Relaxed structures from a DFT study of F on O's site next to a vacancy of Si in Si2N2O (Cmc21)

They can include metastable forms and reference structures, such as a clean host or a free molecule. Learned potentials proposed many of the starting structures, and made any amorphous part.

A periodic cell (1 F, 64 N, 31 O and 63 Si atoms, charge -2, net moment 1 μB), relaxed in r2SCAN:
159
Lattice="-4.4423 -8.2515 -9.7119 4.4423 8.2515 -9.7119 13.327 2.7505 0" pbc="T T T"
N 11.375 2.083 -17.751
N 1.951 -0.686 -17.749
N 6.367 2.044 -17.739
O 13.333 3.908 -17.255
O 8.883 1.15 -17.248
Si 1.58 0.817 -16.979
Si 7.312 0.82 -16.993
Si 10.458 0.839 -16.988
Si 11.764 3.59 -16.992
N 2.487 -2.065 -15.281
N 1.959 0.679 -15.333
N 6.961 0.686 -15.312
N 10.814 0.705 -15.311
N 2.517 3.434 -15.319
N 6.376 3.431 -15.323
N 11.382 3.446 -15.321
O -0.005 -1.155 -14.969
O 8.914 -1.161 -14.843
O 4.449 1.593 -14.796
O 8.872 4.349 -14.847
Si 7.351 -0.824 -14.568
Si 10.479 -0.814 -14.568
Si 6.015 1.922 -14.562
Si 11.799 1.933 -14.581
Si 7.304 4.681 -14.587
Si 10.441 4.671 -14.568
Si 1.553 -0.829 -14.474
Si 2.862 1.902 -14.549
N 6.391 -3.42 -12.893
N 7.047 -0.677 -12.881
N 10.838 -0.673 -12.892
N 1.704 -0.62 -12.87
N 2.493 2.096 -12.888
N 6.407 2.071 -12.89
N 11.455 2.084 -12.893
N 6.953 4.824 -12.904
N 10.761 4.799 -12.887
N 15.276 7.587 -12.892
N 2.626 -3.587 -12.833
F 4.594 -1.479 -12.452
O 0.01 -4.362 -12.37
O 8.93 1.212 -12.374
O 4.455 3.922 -12.392
O 8.882 6.684 -12.37
O 13.28 4.145 -12.269
Si 1.514 0.827 -12.159
Si -1.547 -4.671 -12.141
Si 1.616 -4.663 -12.15
Si 6.079 -1.901 -12.146
Si 7.362 0.849 -12.133
Si 10.505 0.85 -12.143
Si 2.876 3.583 -12.143
Si 6.022 3.584 -12.14
Si 11.77 3.615 -12.124
Si 7.312 6.334 -12.142
Si 10.45 6.317 -12.134
N -1.946 -4.828 -10.47
N 6.979 -4.803 -10.464
N 6.383 -2.062 -10.464
N 1.902 0.74 -10.454
N 6.96 0.694 -10.464
N 10.843 0.677 -10.464
N 6.389 3.44 -10.465
N 11.348 3.419 -10.458
N 2.53 3.466 -10.459
N 6.933 6.184 -10.471
N 10.828 6.17 -10.459
N 11.382 8.911 -10.453
N 15.254 8.953 -10.462
N 1.923 -4.849 -10.446
N 2.612 -2.045 -10.281
O 8.887 -1.154 -9.953
O 0.004 -1.14 -9.976
O 4.446 1.606 -9.952
O -0.012 -6.696 -9.948
O 4.473 -4.005 -9.939
O 8.873 4.356 -9.949
O 4.44 7.081 -9.95
O 13.336 7.089 -9.937
Si 2.898 -3.611 -9.76
Si 1.592 -0.809 -9.78
Si -1.577 -6.337 -9.711
Si 1.56 -6.343 -9.71
Si 6.012 -3.584 -9.713
Si 7.315 -0.821 -9.705
Si 10.465 -0.831 -9.714
Si 2.863 1.93 -9.722
Si 6.015 1.93 -9.705
Si 11.772 1.923 -9.712
Si 7.303 4.684 -9.694
Si 10.446 4.665 -9.699
Si 6.013 7.421 -9.701
Si 11.76 7.409 -9.702
Si 14.909 7.433 -9.706
Si 16.199 10.183 -9.709
N 1.926 -0.678 -8.054
N -1.949 -6.182 -8.043
N 2.546 -3.47 -8.036
N 6.396 -3.419 -8.04
N 6.943 -0.675 -8.033
N 10.833 -0.684 -8.038
N 2.509 2.082 -8.036
N 6.396 2.075 -8.034
N 11.397 2.067 -8.031
N 6.943 4.828 -8.026
N 10.817 4.816 -8.025
N 11.388 7.556 -8.027
N 15.286 7.583 -8.032
O 0.006 -4.345 -7.54
O 4.442 -1.581 -7.521
O 8.891 1.152 -7.529
O 4.461 3.909 -7.529
O 13.326 3.927 -7.528
O 8.878 6.661 -7.505
Si -1.565 -4.681 -7.281
Si 1.58 -4.679 -7.296
Si 2.861 -1.928 -7.326
Si 6.009 -1.916 -7.28
Si 1.576 0.83 -7.303
Si 7.315 0.835 -7.271
Si 10.464 0.827 -7.283
Si 2.892 3.586 -7.283
Si 11.76 3.582 -7.278
Si 10.445 6.328 -7.266
Si 6.036 3.584 -7.247
Si 7.3 6.327 -7.223
N 2.489 -2.065 -5.633
N 6.382 -2.068 -5.606
N 1.934 0.692 -5.618
N 6.946 0.676 -5.6
N 10.828 0.684 -5.608
N 2.521 3.446 -5.608
N 6.414 3.427 -5.594
N 11.393 3.44 -5.602
N 10.852 6.194 -5.599
O 8.895 4.382 -5.168
O -0.004 -1.156 -5.093
O 8.893 -1.16 -5.109
O 4.442 1.587 -5.138
Si 1.572 -0.822 -4.872
Si 10.467 -0.834 -4.854
Si 2.881 1.926 -4.865
Si 11.75 1.928 -4.853
Si 10.441 4.683 -4.858
Si 7.32 -0.834 -4.85
Si 6.015 1.932 -4.839
Si 7.324 4.703 -4.736
N 1.943 -0.681 -3.194
N 6.966 -0.72 -3.172
N 6.297 1.985 -3.151
N 2.5 2.071 -3.191
N 11.37 2.078 -3.18
O 8.864 1.149 -2.672
O 13.328 3.904 -2.698
Si 1.574 0.83 -2.438
Si 7.287 0.81 -2.423
Si 10.437 0.837 -2.426
Si 11.757 3.586 -2.431
N 1.927 0.68 -0.76

The perfect supercell (128 N, 64 O and 128 Si atoms), relaxed in r2SCAN:
320
Lattice="8.8847 11.002 9.7119 8.8847 -11.002 -9.7119 0 16.503 -4.8559" pbc="T T T"
O 8.884 1.162 -12.39
O 8.884 6.663 -12.39
Si 7.314 6.33 -12.139
Si 10.455 6.33 -12.139
N 6.945 6.184 -10.464
N 10.823 6.184 -10.464
N 6.38 8.935 -10.464
N 11.388 8.935 -10.464
O 8.884 -6.662 -9.961
O 8.884 -1.161 -9.962
O 8.884 4.34 -9.962
O 8.884 9.841 -9.962
Si 7.314 -0.829 -9.711
Si 10.454 -0.829 -9.711
Si 7.314 4.672 -9.711
Si 10.454 4.672 -9.711
Si 6.012 7.423 -9.711
Si 11.756 7.423 -9.711
Si 7.314 10.173 -9.711
Si 10.455 10.173 -9.711
N 6.945 -6.184 -8.036
N 10.823 -6.184 -8.036
N 6.381 -3.433 -8.036
N 11.388 -3.433 -8.036
N 6.945 -0.683 -8.036
N 10.823 -0.683 -8.036
N 6.38 2.068 -8.036
N 11.388 2.068 -8.036
N 6.945 4.818 -8.036
N 10.823 4.818 -8.036
N 6.38 7.569 -8.036
N 11.388 7.569 -8.036
N 6.945 10.319 -8.036
N 10.823 10.319 -8.036
O 8.884 -4.339 -7.534
O 8.884 1.162 -7.534
O 4.442 3.912 -7.534
O 13.326 3.912 -7.534
O 8.884 6.662 -7.534
O 4.442 9.413 -7.534
O 13.326 9.413 -7.534
O 8.884 12.163 -7.534
Si 7.314 -4.672 -7.283
Si 10.455 -4.672 -7.283
Si 6.012 -1.921 -7.283
Si 11.756 -1.921 -7.283
Si 7.314 0.829 -7.283
Si 10.454 0.829 -7.283
Si 6.012 3.58 -7.283
Si 11.756 3.58 -7.283
Si 7.314 6.33 -7.283
Si 10.455 6.33 -7.283
Si 6.012 9.081 -7.283
Si 11.756 9.081 -7.283
Si 7.314 11.831 -7.283
Si 10.455 11.831 -7.283
N 6.945 -4.818 -5.608
N 10.823 -4.818 -5.608
N 6.38 -2.067 -5.608
N 11.388 -2.067 -5.608
N 6.945 0.683 -5.608
N 10.823 0.683 -5.608
N 6.38 3.434 -5.608
N 11.388 3.434 -5.609
N 6.945 6.184 -5.608
N 10.823 6.184 -5.608
N 2.503 8.935 -5.609
N 6.38 8.935 -5.608
N 11.388 8.935 -5.608
N 15.265 8.935 -5.608
N 1.938 11.685 -5.608
N 6.945 11.685 -5.609
N 10.823 11.685 -5.608
N 15.83 11.685 -5.608
N 2.503 14.436 -5.608
N 6.38 14.436 -5.608
N 11.388 14.436 -5.608
N 15.265 14.436 -5.608
O 4.442 -3.912 -5.106
O 13.326 -3.912 -5.106
O 8.884 -1.161 -5.106
O 4.442 1.589 -5.106
O 13.326 1.589 -5.106
O 8.884 4.34 -5.106
O 4.442 7.09 -5.106
O 13.326 7.09 -5.106
O 8.884 9.841 -5.106
O 4.442 12.591 -5.106
O 13.326 12.591 -5.106
O 8.884 15.342 -5.106
Si 6.012 -3.579 -4.855
Si 11.756 -3.579 -4.855
Si 7.314 -0.829 -4.855
Si 10.454 -0.829 -4.855
Si 6.012 1.922 -4.855
Si 11.756 1.922 -4.855
Si 7.314 4.672 -4.855
Si 10.454 4.672 -4.855
Si 2.871 7.423 -4.855
Si 6.012 7.423 -4.855
Si 11.756 7.423 -4.855
Si 14.897 7.423 -4.855
Si 1.57 10.173 -4.855
Si 7.314 10.173 -4.855
Si 10.455 10.173 -4.855
Si 16.198 10.173 -4.855
Si 2.871 12.924 -4.855
Si 6.012 12.924 -4.855
Si 11.756 12.924 -4.855
Si 14.897 12.924 -4.855
Si 1.57 15.674 -4.855
Si 7.314 15.674 -4.855
Si 10.454 15.674 -4.855
Si 16.198 15.674 -4.855
N 6.381 -3.433 -3.181
N 11.388 -3.433 -3.181
N 6.945 -0.683 -3.181
N 10.823 -0.683 -3.181
N 2.503 2.068 -3.18
N 6.381 2.068 -3.181
N 11.388 2.068 -3.181
N 15.265 2.068 -3.181
N 1.938 4.818 -3.181
N 6.946 4.818 -3.181
N 10.823 4.818 -3.181
N 15.83 4.818 -3.181
N 2.503 7.569 -3.181
N 6.381 7.569 -3.181
N 11.388 7.569 -3.18
N 15.265 7.569 -3.181
N 1.938 10.319 -3.181
N 6.945 10.319 -3.181
N 10.823 10.319 -3.181
N 15.83 10.319 -3.18
N 2.503 13.07 -3.181
N 6.381 13.07 -3.181
N 11.388 13.07 -3.181
N 15.265 13.07 -3.18
N 1.938 15.82 -3.18
N 6.945 15.82 -3.181
N 10.823 15.82 -3.181
N 15.83 15.82 -3.18
O 4.442 -1.589 -2.678
O 13.326 -1.589 -2.678
O 8.884 1.162 -2.678
O 4.442 3.912 -2.678
O 13.326 3.912 -2.678
O 8.884 6.663 -2.678
O 4.442 9.413 -2.678
O 13.326 9.413 -2.678
O 8.884 12.163 -2.678
O 4.442 14.914 -2.678
O 13.326 14.914 -2.678
O 8.884 17.665 -2.678
Si 2.871 -1.921 -2.427
Si 6.012 -1.921 -2.427
Si 11.756 -1.921 -2.427
Si 14.897 -1.921 -2.427
Si 1.57 0.829 -2.427
Si 7.314 0.829 -2.427
Si 10.454 0.829 -2.427
Si 16.198 0.829 -2.427
Si 2.871 3.58 -2.427
Si 6.012 3.58 -2.427
Si 11.756 3.58 -2.427
Si 14.897 3.58 -2.427
Si 1.57 6.33 -2.427
Si 7.314 6.33 -2.427
Si 10.455 6.33 -2.427
Si 16.198 6.33 -2.427
Si 2.871 9.081 -2.427
Si 6.012 9.081 -2.427
Si 11.756 9.081 -2.427
Si 14.897 9.081 -2.427
Si 1.57 11.831 -2.427
Si 7.314 11.831 -2.427
Si 10.455 11.831 -2.427
Si 16.198 11.831 -2.427
Si 2.871 14.582 -2.427
Si 6.012 14.582 -2.427
Si 11.756 14.582 -2.427
Si 14.897 14.582 -2.427
Si 7.314 17.332 -2.427
Si 10.455 17.332 -2.427
N 1.938 0.683 -0.753
N 6.945 0.683 -0.753
N 10.823 0.683 -0.753
N 15.83 0.683 -0.752
N 2.503 3.434 -0.753
N 6.381 3.434 -0.753
N 11.388 3.434 -0.753
N 15.265 3.434 -0.753
N 1.938 6.184 -0.753
N 6.945 6.184 -0.753
N 10.823 6.184 -0.753
N 15.83 6.184 -0.753
N 2.503 8.935 -0.753
N 6.381 8.935 -0.753
N 11.388 8.935 -0.753
N 15.265 8.935 -0.753
N 1.938 11.685 -0.753
N 6.945 11.685 -0.753
N 10.823 11.685 -0.753
N 15.83 11.685 -0.753
N 2.503 14.436 -0.753
N 6.381 14.436 -0.753
N 11.388 14.436 -0.753
N 15.265 14.436 -0.753
N 6.945 17.186 -0.753
N 10.823 17.186 -0.753
N 6.381 19.937 -0.753
N 11.388 19.937 -0.753
O 4.442 18.092 -0.25
O 4.442 1.589 -0.25
O 13.326 1.589 -0.25
O 8.884 4.34 -0.25
O 4.442 7.09 -0.25
O 13.327 7.09 -0.25
O 8.884 9.841 -0.25
O 4.442 12.591 -0.25
O 13.326 12.591 -0.25
O 8.884 15.342 -0.25
O 13.326 18.092 -0.25
O 8.884 20.843 -0.25
Si 2.871 1.922 0.001
Si 6.012 1.922 0.001
Si 11.756 1.922 0.001
Si 14.897 1.922 0.001
Si 1.57 4.672 0.001
Si 7.314 4.672 0.001
Si 10.455 4.672 0.001
Si 16.198 4.672 0.001
Si 2.871 7.423 0.001
Si 6.012 7.423 0.001
Si 11.756 7.423 0.001
Si 14.897 7.423 0.001
Si 7.314 10.173 0.001
Si 10.455 10.173 0.001
Si 2.871 12.924 0.001
Si 6.012 12.924 0.001
Si 11.756 12.924 0.001
Si 14.897 12.924 0.001
Si 7.314 15.674 0.001
Si 10.455 15.674 0.001
Si 6.012 18.425 0.001
Si 11.756 18.425 0.001
Si 7.314 21.175 0.001
Si 10.455 21.175 0.001
N 2.503 2.068 1.675
N 6.381 2.068 1.675
N 11.388 2.068 1.675
N 15.265 2.068 1.675
N 6.945 4.818 1.675
N 10.823 4.818 1.675
N 6.38 7.569 1.675
N 11.388 7.569 1.675
N 6.945 10.319 1.675
N 10.823 10.319 1.675
N 6.381 13.07 1.675
N 11.388 13.07 1.675
N 6.945 15.82 1.675
N 10.823 15.82 1.675
N 6.38 18.571 1.675
N 11.388 18.571 1.675
N 6.945 21.321 1.675
N 10.823 21.321 1.675
O 4.442 3.912 2.178
O 13.326 3.912 2.178
O 8.884 6.663 2.178
O 4.442 9.413 2.178
O 13.326 9.413 2.178
O 8.884 12.163 2.178
O 8.884 17.664 2.178
O 8.884 23.165 2.178
Si 2.871 3.58 2.429
Si 6.012 3.58 2.429
Si 11.756 3.58 2.429
Si 14.897 3.58 2.429
Si 7.314 6.33 2.429
Si 10.455 6.33 2.429
Si 6.012 9.081 2.429
Si 11.756 9.081 2.429
Si 7.314 11.831 2.429
Si 10.455 11.831 2.429
Si 6.012 14.582 2.429
Si 11.756 14.582 2.429
Si 7.314 17.332 2.429
Si 10.455 17.332 2.429
Si 6.012 20.083 2.429
Si 11.756 20.083 2.429
Si 7.314 22.833 2.429
Si 10.455 22.833 2.429
N 6.945 6.184 4.103
N 10.823 6.184 4.103
N 6.381 8.935 4.103
N 11.388 8.935 4.103
N 6.945 11.685 4.103
N 10.823 11.685 4.103
N 6.381 14.436 4.103
N 11.388 14.436 4.103
N 6.945 17.186 4.103
N 10.823 17.186 4.103
O 8.884 9.841 4.606
O 8.884 15.342 4.606
O 8.884 20.843 4.606
O 8.884 26.344 4.606
Si 6.012 7.423 4.857
Si 11.756 7.423 4.857
Si 7.314 10.173 4.857
Si 10.455 10.173 4.857
Si 6.012 12.924 4.857
Si 11.756 12.924 4.857
Si 7.314 15.674 4.857
Si 10.455 15.674 4.857
N 6.38 7.569 6.531
N 11.388 7.569 6.531
N 6.945 10.319 6.531
N 10.823 10.319 6.531
O 8.884 12.164 7.034
O 8.884 17.664 7.034

A periodic cell (1 F, 128 N, 63 O and 127 Si atoms, charge -1, net moment 2 μB), relaxed in r2SCAN:
319
Lattice="8.8847 11.002 9.7119 8.8847 -11.002 -9.7119 0 16.503 -4.8559" pbc="T T T"
O 8.902 1.198 -12.379
O 8.882 6.661 -12.39
Si 7.311 6.329 -12.139
Si 10.453 6.331 -12.14
N 6.943 6.185 -10.465
N 10.825 6.186 -10.468
N 6.382 8.936 -10.465
N 11.386 8.935 -10.47
O 8.893 -6.677 -9.957
O 8.885 -1.16 -9.958
O 8.883 4.345 -9.964
O 8.885 9.844 -9.967
Si 7.312 -0.828 -9.709
Si 10.457 -0.827 -9.711
Si 7.311 4.672 -9.712
Si 10.453 4.676 -9.711
Si 6.014 7.425 -9.709
Si 11.756 7.426 -9.71
Si 7.315 10.175 -9.711
Si 10.457 10.173 -9.709
N 6.945 -6.182 -8.038
N 10.83 -6.181 -8.04
N 6.386 -3.428 -8.04
N 11.385 -3.43 -8.039
N 6.944 -0.681 -8.036
N 10.826 -0.681 -8.036
N 6.383 2.071 -8.037
N 11.383 2.071 -8.033
N 6.947 4.822 -8.037
N 10.824 4.819 -8.04
N 6.387 7.572 -8.036
N 11.389 7.571 -8.042
N 6.942 10.323 -8.039
N 10.827 10.315 -8.042
O 4.442 9.41 -7.552
O 8.886 -4.344 -7.535
O 8.884 1.159 -7.531
O 4.445 3.917 -7.525
O 13.324 3.912 -7.53
O 8.891 6.658 -7.536
O 13.321 9.41 -7.521
O 8.887 12.163 -7.547
Si 7.313 -4.669 -7.284
Si 10.457 -4.672 -7.283
Si 6.006 -1.919 -7.285
Si 11.758 -1.921 -7.282
Si 7.312 0.831 -7.284
Si 10.455 0.83 -7.279
Si 6.015 3.583 -7.282
Si 11.752 3.584 -7.278
Si 7.322 6.334 -7.282
Si 10.466 6.334 -7.278
Si 6.012 9.084 -7.282
Si 11.744 9.078 -7.262
Si 7.321 11.833 -7.282
Si 10.456 11.818 -7.271
N 6.945 -4.817 -5.611
N 10.826 -4.819 -5.612
N 6.383 -2.067 -5.61
N 11.388 -2.068 -5.609
N 6.946 0.684 -5.608
N 10.824 0.682 -5.605
N 6.39 3.437 -5.608
N 11.385 3.436 -5.603
N 6.948 6.191 -5.608
N 10.849 6.186 -5.618
N 2.52 8.938 -5.608
N 6.355 8.945 -5.605
N 11.37 8.931 -5.602
N 15.278 8.939 -5.605
N 1.942 11.69 -5.611
N 6.942 11.692 -5.611
N 10.827 11.667 -5.614
N 15.839 11.688 -5.607
N 2.501 14.439 -5.613
N 6.379 14.439 -5.608
N 11.387 14.42 -5.602
N 15.266 14.434 -5.608
O 8.867 9.825 -5.234
O 4.443 -3.911 -5.103
O 13.327 -3.91 -5.108
O 8.886 -1.159 -5.104
O 4.445 1.597 -5.101
O 13.324 1.593 -5.101
O 8.891 4.352 -5.097
O 4.443 7.074 -5.109
O 13.332 7.101 -5.11
O 4.44 12.597 -5.127
O 13.328 12.591 -5.108
O 8.885 15.344 -5.108
Si 6.013 -3.578 -4.855
Si 11.755 -3.582 -4.851
Si 7.314 -0.829 -4.856
Si 10.457 -0.831 -4.851
Si 6.017 1.926 -4.855
Si 11.753 1.925 -4.851
Si 7.32 4.68 -4.853
Si 10.465 4.694 -4.853
Si 2.878 7.422 -4.857
Si 6.01 7.429 -4.857
Si 14.893 7.428 -4.853
Si 1.583 10.177 -4.861
Si 7.334 10.173 -4.87
Si 16.222 10.176 -4.862
Si 2.876 12.929 -4.86
Si 6.01 12.924 -4.856
Si 14.892 12.92 -4.854
Si 1.568 15.676 -4.858
Si 7.316 15.673 -4.854
Si 10.46 15.658 -4.85
Si 16.195 15.673 -4.855
Si 11.759 7.454 -4.821
Si 10.429 10.152 -4.798
Si 11.745 12.891 -4.84
N 6.384 -3.431 -3.182
N 11.385 -3.44 -3.182
N 6.945 -0.681 -3.181
N 10.826 -0.689 -3.177
N 2.502 2.068 -3.182
N 6.388 2.07 -3.18
N 11.388 2.064 -3.175
N 15.266 2.069 -3.18
N 1.945 4.82 -3.182
N 6.941 4.824 -3.18
N 10.816 4.815 -3.166
N 15.831 4.819 -3.18
N 11.46 7.456 -3.15
N 2.515 7.573 -3.18
N 6.374 7.575 -3.182
N 15.283 7.571 -3.18
N 1.94 10.324 -3.183
N 6.977 10.33 -3.187
N 10.633 10.308 -3.174
N 15.907 10.319 -3.177
N 2.519 13.073 -3.183
N 6.351 13.068 -3.18
N 11.387 13.05 -3.171
N 15.272 13.067 -3.181
N 1.936 15.821 -3.184
N 6.946 15.82 -3.18
N 10.822 15.81 -3.176
N 15.826 15.819 -3.181
O 4.443 -1.589 -2.679
O 13.323 -1.593 -2.676
O 8.888 1.157 -2.673
O 4.444 3.908 -2.684
O 13.325 3.907 -2.671
O 8.87 6.668 -2.662
O 4.452 9.432 -2.681
F 13.463 9.476 -2.73
O 4.44 14.937 -2.669
O 13.323 14.909 -2.678
O 8.888 17.662 -2.675
O 8.865 12.296 -2.609
Si 2.872 -1.921 -2.432
Si 6.014 -1.922 -2.427
Si 11.753 -1.935 -2.418
Si 14.893 -1.922 -2.425
Si 1.57 0.827 -2.433
Si 7.317 0.829 -2.426
Si 10.459 0.821 -2.421
Si 16.197 0.829 -2.428
Si 2.874 3.578 -2.43
Si 6.015 3.581 -2.428
Si 11.753 3.578 -2.418
Si 14.896 3.582 -2.426
Si 1.579 6.333 -2.431
Si 7.304 6.338 -2.425
Si 10.438 6.341 -2.404
Si 16.211 6.329 -2.429
Si 2.884 9.089 -2.429
Si 6.029 9.098 -2.434
Si 14.963 9.087 -2.432
Si 1.582 11.839 -2.428
Si 10.428 11.776 -2.435
Si 16.22 11.842 -2.425
Si 7.329 11.853 -2.424
Si 2.874 14.588 -2.427
Si 6.009 14.582 -2.427
Si 11.749 14.555 -2.428
Si 14.89 14.578 -2.427
Si 7.317 17.331 -2.426
Si 10.458 17.32 -2.425
N 1.937 0.685 -0.757
N 6.947 0.684 -0.752
N 15.83 0.684 -0.752
N 2.511 3.435 -0.755
N 6.373 3.434 -0.752
N 15.27 3.436 -0.753
N 1.938 6.186 -0.755
N 6.935 6.181 -0.751
N 15.867 6.187 -0.752
N 2.506 8.938 -0.756
N 6.378 8.937 -0.755
N 15.268 8.93 -0.753
N 1.944 11.686 -0.752
N 6.921 11.68 -0.754
N 15.834 11.686 -0.753
N 2.496 14.437 -0.755
N 6.38 14.437 -0.752
N 15.266 14.435 -0.753
N 6.946 17.188 -0.751
N 6.38 19.938 -0.752
N 10.829 0.672 -0.748
N 11.382 3.424 -0.745
N 10.805 6.168 -0.732
N 10.79 11.708 -0.737
N 11.397 14.44 -0.747
N 10.823 17.184 -0.749
N 11.388 19.932 -0.748
N 11.488 8.957 -0.535
O 13.329 1.591 -0.25
O 8.877 9.843 -0.264
O 4.442 18.095 -0.254
O 4.442 1.584 -0.246
O 8.874 4.323 -0.246
O 13.358 6.989 -0.242
O 4.44 7.092 -0.245
O 4.436 12.604 -0.244
O 13.324 12.595 -0.244
O 8.885 15.347 -0.242
O 13.328 18.093 -0.244
O 8.883 20.839 -0.244
Si 2.872 1.921 -0.002
Si 6.013 1.92 0.002
Si 11.756 1.913 0.005
Si 14.899 1.924 0
Si 1.576 4.672 -0.001
Si 7.308 4.672 0.001
Si 10.445 4.662 0.01
Si 16.208 4.671 0.001
Si 2.871 7.426 0
Si 6.012 7.428 -0.001
Si 11.796 7.387 -0.02
Si 14.901 7.409 -0.004
Si 7.318 10.176 -0.006
Si 10.453 10.183 -0.026
Si 2.867 12.93 0.005
Si 6.01 12.923 0
Si 11.744 12.914 -0.005
Si 14.89 12.922 0
Si 7.315 15.674 0.002
Si 10.46 15.668 0.001
Si 6.012 18.426 0.002
Si 11.756 18.42 0.004
Si 7.313 21.176 0.003
Si 10.454 21.172 0.002
N 2.5 2.069 1.671
N 6.385 2.068 1.675
N 11.394 2.056 1.681
N 15.267 2.069 1.675
N 6.945 4.821 1.677
N 10.81 4.799 1.686
N 11.437 7.532 1.688
N 6.384 7.571 1.674
N 6.948 10.322 1.675
N 10.794 10.314 1.684
N 6.377 13.071 1.677
N 11.394 13.069 1.68
N 6.942 15.822 1.676
N 10.824 15.819 1.679
N 6.38 18.574 1.677
N 11.386 18.568 1.678
N 6.94 21.323 1.676
N 10.822 21.319 1.678
O 4.444 3.907 2.175
O 13.325 3.909 2.182
O 8.891 6.664 2.178
O 4.444 9.411 2.179
O 13.326 9.425 2.189
O 8.882 12.182 2.192
O 8.883 17.663 2.179
O 8.885 23.164 2.175
Si 2.872 3.579 2.427
Si 6.015 3.58 2.429
Si 11.754 3.571 2.433
Si 14.897 3.582 2.429
Si 7.32 6.334 2.427
Si 10.463 6.324 2.426
Si 6.017 9.084 2.426
Si 11.75 9.075 2.405
Si 7.315 11.834 2.428
Si 10.454 11.83 2.425
Si 6.01 14.583 2.429
Si 11.758 14.578 2.427
Si 7.311 17.334 2.43
Si 10.453 17.33 2.429
Si 6.005 20.086 2.436
Si 11.76 20.081 2.426
Si 7.313 22.834 2.429
Si 10.456 22.834 2.425
N 6.949 6.186 4.103
N 10.822 6.179 4.106
N 6.382 8.936 4.103
N 11.384 8.931 4.093
N 6.941 11.686 4.104
N 10.823 11.688 4.104
N 6.38 14.437 4.104
N 11.39 14.438 4.105
N 6.947 17.189 4.105
N 10.819 17.19 4.106
O 8.883 9.845 4.61
O 8.884 15.342 4.61
O 8.903 20.841 4.576
O 8.882 26.346 4.606
Si 11.755 7.425 4.848
Si 10.458 10.171 4.847
Si 6.013 7.424 4.855
Si 7.313 10.175 4.857
Si 6.011 12.925 4.857
Si 11.756 12.924 4.854
Si 7.313 15.677 4.856
Si 10.456 15.675 4.856
N 6.382 7.57 6.53
N 11.387 7.57 6.526
N 6.941 10.32 6.532
N 10.825 10.319 6.526
O 8.883 12.161 7.033
O 8.895 17.663 7.018
